Relaxed structures: F-43m ZnSe(100) on P4/nmm NdOBr(001)

2 cells of ZnSe(100) on 2 of NdOBr(001), with [001] along [110]; the film is strained by +1.4% and +1.4% in the plane and −1.5% along its normal. The learned potential PET-MAD placed the film on the substrate, for up to three pairs of terminations. DFT then relaxed up to 6 Å on each side of the interface, with the rest of the substrate held and the rest of the film rigid, and the same atoms of each slab alone.

The interface (12 Br, 12 Nd, 12 O, 14 Se and 14 Zn atoms), relaxed in r2SCAN+rVV10:
64
Lattice="4.0469 4.0469 0 -4.0469 4.0469 0 0 0 53.76" pbc="T T F"
Br -2.025 4.049 6.804
Br 2.022 4.049 6.804
Nd 0.001 2.024 8.432
Nd 0.001 6.071 8.432
O -2.019 2.025 9.668
O -4.043 4.048 9.67
O 0.004 4.048 9.67
O -2.019 6.071 9.668
Nd -2.022 4.049 10.911
Nd 2.025 4.049 10.911
Br 0 2.023 12.445
Br 0 6.07 12.445
Br -2.023 4.047 14.556
Br 2.023 4.047 14.556
Nd 0 2.023 16.071
Nd 0 6.07 16.071
O 0 0 17.251
O -2.023 2.023 17.251
O 2.023 2.023 17.251
O 0 4.047 17.251
Nd -2.023 4.047 18.431
Nd 2.023 4.047 18.431
Br 0 2.023 19.945
Br 0 6.07 19.945
Br -2.023 4.047 22.057
Br 2.023 4.047 22.057
Nd 0.001 2.021 23.587
Nd 0.001 6.072 23.587
O -2.022 2.023 24.771
O -4.046 4.046 24.787
O 0.001 4.046 24.759
O -2.022 6.07 24.771
Nd -2.017 4.046 25.952
Nd 2.02 4.046 25.952
Br 0.002 2.071 27.494
Br 0.002 6.02 27.494
Zn 0.01 4.043 29.678
Se -2.237 4.044 30.011
Se 2.257 4.044 30.012
Zn -2.014 2.021 31.43
Zn -2.014 6.067 31.43
Se 0.01 2.034 32.837
Se 0.01 6.053 32.837
Zn -4.039 4.044 34.214
Zn 0.008 4.043 34.231
Se -2.016 4.044 35.61
Se 2.031 4.044 35.61
Zn -2.016 2.02 37
Zn -2.016 6.067 37
Se 0.007 2.02 38.389
Se 0.007 6.067 38.389
Zn -4.039 4.044 39.779
Zn 0.007 4.044 39.779
Se -2.016 4.044 41.169
Se 2.031 4.044 41.169
Zn -2.016 2.02 42.558
Zn -2.016 6.067 42.558
Se 0.017 6.067 43.947
Se -0.003 2.019 43.95
Zn -4.037 4.042 45.355
Zn 0.009 4.044 45.356
Se 2.034 3.824 46.795
Se -2.015 4.263 46.795
Zn 2.022 6.067 46.9

The strained slab of F-43m ZnSe(100) alone (14 Se and 14 Zn atoms), relaxed in r2SCAN+rVV10:
28
Lattice="4.0469 4.0469 0 -4.0469 4.0469 0 0 0 30.24" pbc="T T F"
Zn 0.002 4.045 6.612
Se -2.24 4.042 6.721
Se 2.246 4.042 6.72
Zn -2.016 2.018 8.158
Zn -2.019 6.066 8.159
Se 0.005 2.033 9.568
Se 0.006 6.05 9.565
Zn -4.037 4.041 10.944
Zn 0.011 4.043 10.962
Se -2.014 4.04 12.338
Se 2.033 4.04 12.338
Zn -2.014 2.017 13.728
Zn -2.014 6.064 13.728
Se 0.01 2.017 15.117
Se 0.01 6.064 15.117
Zn -4.037 4.04 16.507
Zn 0.01 4.04 16.507
Se -2.014 4.04 17.896
Se 2.033 4.04 17.896
Zn -2.014 2.017 19.286
Zn -2.014 6.064 19.286
Se -0.001 2.016 20.678
Se 0.019 6.064 20.675
Zn -4.035 4.039 22.083
Zn 0.011 4.041 22.084
Se 2.036 3.821 23.523
Se -2.013 4.26 23.523
Zn 2.024 6.064 23.628

The interface (12 Br, 12 Nd, 12 O, 14 Se and 14 Zn atoms), relaxed in r2SCAN+rVV10:
64
Lattice="4.0469 4.0469 0 -4.0469 4.0469 0 0 0 57.6" pbc="T T F"
Br -2.025 4.049 7.275
Br 2.022 4.049 7.275
Nd 0.001 2.024 8.903
Nd 0.001 6.071 8.903
O -2.019 2.025 10.139
O -4.043 4.048 10.141
O 0.004 4.048 10.141
O -2.019 6.071 10.139
Nd -2.022 4.049 11.381
Nd 2.025 4.049 11.381
Br 0 2.023 12.915
Br 0 6.07 12.915
Br -2.023 4.047 15.027
Br 2.023 4.047 15.027
Nd 0 2.023 16.541
Nd 0 6.07 16.541
O 0 0 17.721
O -2.023 2.023 17.721
O 2.023 2.023 17.721
O 0 4.047 17.721
Nd -2.023 4.047 18.901
Nd 2.023 4.047 18.901
Br 0 2.023 20.416
Br 0 6.07 20.416
Br -2.023 4.047 22.527
Br 2.023 4.047 22.527
Nd 0.001 2.023 24.049
Nd 0 6.069 24.049
O -2.023 2.024 25.228
O -4.045 4.046 25.228
O 0 4.046 25.228
O -2.023 6.069 25.228
Nd -2.023 4.046 26.416
Nd 2.024 4.046 26.397
Br 0.001 2.021 27.994
Br 0.001 6.07 27.994
Se -2.008 4.043 30.428
Zn -2.019 2.514 32.127
Zn -2.019 5.571 32.128
Se 0.005 2.018 33.421
Se 0.005 6.066 33.421
Zn 0.033 4.043 34.822
Zn 4.028 4.043 34.823
Se -2.016 4.043 36.196
Se 2.03 4.043 36.219
Zn -2.017 2.019 37.593
Zn -2.017 6.066 37.593
Se 0.007 2.019 38.983
Se 0.007 6.066 38.983
Zn -4.04 4.043 40.372
Zn 0.007 4.043 40.372
Se -2.017 4.043 41.762
Se 2.03 4.043 41.762
Zn -2.017 2.019 43.152
Zn -2.017 6.066 43.152
Se 0.007 2.019 44.541
Se 0.007 6.066 44.541
Zn 0.007 0.018 45.922
Zn 0.008 4.02 45.926
Se -2.018 4.048 47.332
Se 2.033 4.045 47.333
Zn -1.506 6.071 48.624
Zn 1.523 6.074 48.619
Se 0.011 6.049 50.339

The strained slab of F-43m ZnSe(100) alone (14 Se and 14 Zn atoms), relaxed in r2SCAN+rVV10:
28
Lattice="4.0469 4.0469 0 -4.0469 4.0469 0 0 0 33.6" pbc="T T F"
Se -2.029 4.037 6.837
Zn -2.016 2.525 8.554
Zn -2.014 5.555 8.551
Se 0.007 2.019 9.842
Se 0.004 6.067 9.844
Zn 0.039 4.044 11.249
Zn 4.026 4.043 11.251
Se -2.015 4.04 12.618
Se 2.032 4.041 12.648
Zn -2.011 2.018 14.018
Zn -2.011 6.064 14.018
Se 0.012 2.018 15.407
Se 0.012 6.064 15.407
Zn -4.035 4.041 16.797
Zn 0.012 4.041 16.797
Se -2.011 4.041 18.186
Se 2.035 4.041 18.186
Zn -2.011 2.018 19.576
Zn -2.011 6.064 19.576
Se 0.012 2.018 20.966
Se 0.012 6.064 20.966
Zn 0.012 0.016 22.347
Zn 0.013 4.019 22.35
Se -2.013 4.046 23.757
Se 2.038 4.043 23.758
Zn -1.501 6.07 25.049
Zn 1.528 6.072 25.044
Se 0.016 6.048 26.763
